Relaxed crystal structures

Ta4VGe3 (I4/mcm), relaxed in r2SCAN:
{"group": "I4/mcm", "cell": {"a": 10.066, "c": 5.007}, "sites": [["Ta", "16k", 0.0781, 0.2226, 0], ["V", "4b", 0, 0.5, 0.25], ["Ge", "4a", 0, 0, 0.25], ["Ge", "8h", 0.1596, 0.6596, 0]]}

Ta2ZnGa2Al3 (P-4m2), relaxed in r2SCAN:
{"group": "P-4m2", "cell": {"a": 3.784, "c": 8.624}, "sites": [["Ta", "2g", 0, 0.5, 0.2533], ["Zn", "1a", 0, 0, 0], ["Ga", "1b", 0.5, 0.5, 0], ["Ga", "1c", 0.5, 0.5, 0.5], ["Al", "1d", 0, 0, 0.5], ["Al", "2g", 0, 0.5, 0.7629]]}

Ta5Ge3 (I4/mcm), relaxed in r2SCAN:
{"group": "I4/mcm", "cell": {"a": 10.106, "c": 5.16}, "sites": [["Ta", "4b", 0, 0.5, 0.25], ["Ta", "16k", 0.0745, 0.2231, 0], ["Ge", "4a", 0, 0, 0.25], ["Ge", "8h", 0.1667, 0.6667, 0]]}

Ta4VSi3 (I4/mcm), relaxed in r2SCAN:
{"group": "I4/mcm", "cell": {"a": 9.902, "c": 4.938}, "sites": [["Ta", "16k", 0.0782, 0.22, 0], ["V", "4b", 0, 0.5, 0.25], ["Si", "4a", 0, 0, 0.25], ["Si", "8h", 0.1581, 0.6581, 0]]}

Ta5GeSi2 (I4/mcm), relaxed in r2SCAN:
{"group": "I4/mcm", "cell": {"a": 6.562, "c": 11.891}, "sites": [["Ta", "4c", 0, 0, 0], ["Ta", "16l", 0.1637, 0.6637, 0.1487], ["Ge", "4a", 0, 0, 0.25], ["Si", "8h", 0.3697, 0.8697, 0]]}
